Relaxed structures: P-3m1 HfS2(0001) on C2/c Bi2Ti4O11(20-1)

5 cells of HfS2(0001) on 1 of Bi2Ti4O11(20-1), with [11-20] along [010]; the film is strained by +4.7% and +3.5% in the plane and −2.7% along its normal. The learned potential PET-MAD placed the film on the substrate, for up to three pairs of terminations. DFT then relaxed up to 6 Å on each side of the interface, with the rest of the substrate held and the rest of the film rigid, and the same atoms of each slab alone.

The interface (12 Bi, 20 Hf, 66 O, 40 S and 24 Ti atoms), relaxed in r2SCAN+rVV10:
162
Lattice="3.8013 0 0 1.9007 16.2713 0 0 0 56" pbc="T T F"
O 1.028 5.157 6.792
Ti 2.903 5.366 7.281
Bi 3.114 13.281 7.339
O 4.701 14.855 7.287
O 2.926 7.045 7.838
O 4.755 11.928 7.839
O 4.803 8.87 8.707
Ti 4.748 16.052 8.658
O 2.832 1.642 8.817
O 2.916 4.455 8.853
Ti 2.762 8.553 8.935
O 2.834 15.912 8.887
O 2.883 13.173 9.438
Bi 4.849 11.718 9.933
Ti 2.842 2.989 9.985
O 2.895 10.261 10.017
O 4.741 15.006 10.261
O 0.947 2.994 10.479
Bi 0.749 6.051 10.606
O 2.844 7.686 10.578
Ti 2.845 14.942 10.655
O 2.802 4.898 11.375
O 0.94 0.168 11.651
Ti 2.884 9.402 11.847
O 2.856 2.105 11.874
O 4.761 9.151 12.041
O 2.773 13.771 12.067
Ti 0.982 1.959 12.184
O 2.855 11.081 12.534
O 0.921 6.395 12.735
O 0.998 3.544 13.402
Bi 2.595 5.132 13.468
O 2.859 8.256 13.507
Ti 2.851 12.643 13.486
Ti 4.751 8.245 13.92
O 4.744 12.633 13.899
Bi 5.007 15.756 13.937
O 0.902 1.073 14.003
O 2.881 14.493 14.67
O 4.754 9.761 14.914
Ti 0.92 2.693 15.199
O 2.838 11.71 15.334
O 2.838 2.499 15.418
O 1.038 7.105 15.376
Ti 4.722 11.516 15.553
O 0.953 4.449 15.839
O 4.781 15.987 16.082
O 4.704 13.136 16.749
Ti 0.95 5.964 16.832
Bi 3.107 14.725 16.815
O 0.942 1.577 16.854
O 2.859 5.954 17.245
Ti 2.851 1.567 17.267
Bi 2.595 9.077 17.284
O 4.8 10.666 17.35
O 0.921 7.815 18.017
O 2.848 3.082 18.26
Ti 4.782 12.286 18.546
O 2.763 0.426 18.723
O 0.963 5.031 18.681
O 2.864 12.092 18.765
Ti 2.881 4.837 18.9
O 4.749 14.041 19.185
O 2.821 9.309 19.429
O 2.899 6.457 20.096
Bi 4.496 8.046 20.161
O 4.76 11.169 20.2
Ti 4.752 15.557 20.179
Bi 1.206 2.398 20.631
Ti 2.851 11.159 20.613
O 2.843 15.546 20.592
O 2.803 3.987 20.697
O 2.881 1.136 21.364
O 2.85 12.71 21.587
Ti 2.829 5.583 21.912
O 2.938 10.023 22.022
O 4.743 14.665 22.065
O 0.946 5.426 22.234
Ti 2.821 14.396 22.262
O 2.854 7.36 22.439
O 0.996 2.622 22.741
Bi 3.057 1.443 23.476
Ti 2.845 8.866 23.452
O 2.863 16.116 23.528
O 2.854 4.509 23.612
O 4.754 8.821 23.826
Ti 0.959 4.566 24.084
Bi 4.577 11.988 24.127
O 2.83 13.564 24.093
O 2.806 10.637 24.647
O 0.967 5.877 25.246
O 2.861 7.86 25.176
Ti 2.958 15.23 25.17
O 0.892 3.106 25.327
Ti 0.949 7.775 25.435
O 4.708 15.008 25.426
O 0.871 0.554 26.239
O 4.704 11.895 26.21
O 4.797 9.011 26.72
Ti 0.89 2.195 26.827
Bi 2.564 10.613 26.814
O 2.785 2.229 27.552
S 0.882 3.964 28.762
S 4.68 16.065 28.989
S 2.783 7.01 29.258
S 2.778 13.07 29.363
S 4.677 10.059 29.535
Hf 2.783 2.392 29.631
Hf 2.779 15.406 30.488
Hf 0.882 5.754 30.579
Hf 2.778 8.934 30.863
Hf 4.68 12.224 30.902
S 0.881 1.555 31.189
S 2.783 4.462 31.604
S 4.679 14.472 32.033
S 4.681 7.781 32.144
S 2.78 11.125 32.24
S 2.782 0.28 35.07
S 0.881 3.534 35.07
S 2.782 6.788 35.07
S 4.683 10.043 35.07
S 2.782 13.297 35.07
Hf 2.784 2.457 36.437
Hf 0.883 5.711 36.437
Hf 2.784 8.965 36.437
Hf 4.684 12.22 36.437
Hf 2.784 15.474 36.437
S 0.882 1.377 37.801
S 2.783 4.631 37.801
S 4.684 7.885 37.801
S 2.783 11.139 37.801
S 4.684 14.394 37.801
S 2.782 0.28 40.797
S 0.881 3.534 40.797
S 2.782 6.788 40.797
S 4.683 10.043 40.797
S 2.782 13.297 40.797
Hf 2.784 2.457 42.163
Hf 0.883 5.711 42.163
Hf 2.784 8.965 42.163
Hf 4.684 12.22 42.163
Hf 2.784 15.474 42.163
S 0.882 1.377 43.528
S 2.783 4.631 43.528
S 4.684 7.885 43.528
S 2.783 11.139 43.528
S 4.684 14.394 43.528
S 2.78 0.296 46.537
S 0.879 3.55 46.537
S 2.78 6.805 46.537
S 4.681 10.059 46.537
S 2.78 13.313 46.537
Hf 2.779 2.467 47.899
Hf 0.879 5.722 47.899
Hf 2.779 8.976 47.899
Hf 4.68 12.23 47.899
Hf 2.779 15.485 47.899
S 0.881 1.393 49.261
S 2.782 4.647 49.261
S 4.683 7.901 49.261
S 2.782 11.155 49.261
S 4.683 14.41 49.261

The slab of C2/c Bi2Ti4O11(20-1) alone (12 Bi, 66 O and 24 Ti atoms), relaxed in r2SCAN+rVV10:
102
Lattice="3.8013 0 0 1.9007 16.2713 0 0 0 33.6" pbc="T T F"
O 1.028 5.157 6.539
Ti 2.903 5.366 7.028
O 4.701 14.855 7.034
Bi 3.114 13.281 7.086
O 2.926 7.045 7.585
O 4.755 11.928 7.586
Ti 4.748 16.052 8.405
O 4.803 8.87 8.454
O 2.832 1.642 8.563
O 2.916 4.455 8.6
O 2.834 15.912 8.634
Ti 2.762 8.553 8.682
O 2.883 13.173 9.185
Ti 2.842 2.989 9.732
Bi 4.849 11.718 9.68
O 2.895 10.261 9.764
O 4.741 15.006 10.008
O 0.947 2.994 10.226
O 2.844 7.686 10.325
Bi 0.749 6.051 10.353
Ti 2.845 14.942 10.402
O 2.802 4.898 11.122
O 0.94 0.168 11.398
O 2.856 2.105 11.621
Ti 2.884 9.402 11.594
O 4.761 9.151 11.788
O 2.773 13.771 11.814
Ti 0.982 1.959 11.931
O 2.855 11.081 12.281
O 0.921 6.395 12.482
O 0.998 3.544 13.149
Bi 2.595 5.132 13.215
Ti 2.851 12.643 13.233
O 2.859 8.256 13.254
O 4.744 12.633 13.646
Ti 4.751 8.245 13.667
Bi 5.007 15.756 13.684
O 0.902 1.073 13.75
O 2.881 14.493 14.417
O 4.754 9.761 14.661
Ti 0.92 2.693 14.946
O 1.038 7.105 15.123
O 2.838 11.71 15.081
O 2.838 2.499 15.165
Ti 4.722 11.516 15.3
O 0.953 4.449 15.585
O 4.781 15.987 15.829
O 4.704 13.136 16.496
O 0.942 1.577 16.601
Ti 0.95 5.964 16.579
Bi 3.107 14.725 16.562
Ti 2.851 1.567 17.014
O 2.859 5.954 16.992
Bi 2.595 9.077 17.031
O 4.8 10.666 17.097
O 0.921 7.815 17.764
O 2.848 3.082 18.007
Ti 4.782 12.286 18.292
O 0.963 5.031 18.428
O 2.763 0.426 18.47
O 2.864 12.092 18.511
Ti 2.881 4.837 18.647
O 4.749 14.041 18.932
O 2.821 9.309 19.175
O 2.899 6.457 19.843
Bi 4.496 8.046 19.908
O 4.76 11.169 19.947
Ti 4.752 15.557 19.926
O 2.843 15.546 20.339
Bi 1.206 2.398 20.378
O 2.803 3.987 20.443
Ti 2.851 11.159 20.36
O 2.881 1.136 21.111
O 2.844 12.713 21.319
Ti 2.822 5.572 21.666
O 2.923 10.028 21.785
O 4.74 14.654 21.809
O 0.946 5.42 21.977
Ti 2.828 14.402 21.997
O 2.859 7.359 22.204
O 0.996 2.63 22.476
Bi 3.072 1.47 23.236
Ti 2.857 8.864 23.199
O 2.851 16.105 23.273
O 2.852 4.518 23.362
O 4.761 8.792 23.597
O 2.803 13.534 23.829
Ti 0.956 4.534 23.853
Bi 4.692 12.072 23.91
O 2.817 10.626 24.417
Ti 2.933 15.231 24.916
O 0.875 3.072 25.006
O 0.968 5.885 25.015
O 2.866 7.895 24.979
O 4.692 14.91 25.146
Ti 0.953 7.752 25.196
O 0.858 0.489 25.992
O 4.753 11.86 25.997
Bi 2.592 10.518 26.517
Ti 0.924 2.161 26.57
O 4.8 8.967 26.561
O 2.705 2.374 27.071

The strained slab of P-3m1 HfS2(0001) alone (20 Hf and 40 S atoms), relaxed in r2SCAN+rVV10:
60
Lattice="3.8013 0 0 1.9007 16.2713 0 0 0 33.6" pbc="T T F"
S 2.792 0.256 6.842
S 0.891 3.51 6.843
S 2.792 6.763 6.842
S 4.693 10.018 6.841
S 2.792 13.273 6.842
Hf 2.79 2.428 8.206
Hf 0.888 5.683 8.208
Hf 2.79 8.936 8.204
Hf 4.692 12.191 8.205
Hf 2.789 15.446 8.206
S 0.891 1.352 9.569
S 2.792 4.606 9.57
S 4.693 7.861 9.568
S 2.792 11.114 9.567
S 4.693 14.369 9.568
S 2.794 0.285 12.569
S 0.893 3.539 12.569
S 2.794 6.793 12.569
S 4.695 10.048 12.569
S 2.794 13.302 12.569
Hf 2.795 2.462 13.935
Hf 0.895 5.716 13.935
Hf 2.795 8.97 13.935
Hf 4.696 12.225 13.935
Hf 2.795 15.479 13.935
S 0.894 1.381 15.3
S 2.795 4.636 15.3
S 4.695 7.89 15.3
S 2.795 11.144 15.3
S 4.695 14.399 15.3
S 2.794 0.285 18.295
S 0.893 3.539 18.295
S 2.794 6.793 18.295
S 4.695 10.048 18.295
S 2.794 13.302 18.295
Hf 2.795 2.462 19.662
Hf 0.895 5.716 19.662
Hf 2.795 8.97 19.662
Hf 4.696 12.225 19.662
Hf 2.795 15.479 19.662
S 0.894 1.381 21.026
S 2.795 4.636 21.026
S 4.695 7.89 21.026
S 2.795 11.144 21.026
S 4.695 14.399 21.026
S 2.792 0.301 24.035
S 0.891 3.555 24.035
S 2.792 6.81 24.035
S 4.693 10.064 24.035
S 2.792 13.318 24.035
Hf 2.791 2.473 25.397
Hf 0.89 5.727 25.397
Hf 2.791 8.981 25.397
Hf 4.692 12.235 25.397
Hf 2.791 15.49 25.397
S 0.893 1.398 26.759
S 2.794 4.652 26.759
S 4.695 7.906 26.759
S 2.794 11.161 26.759
S 4.695 14.415 26.759
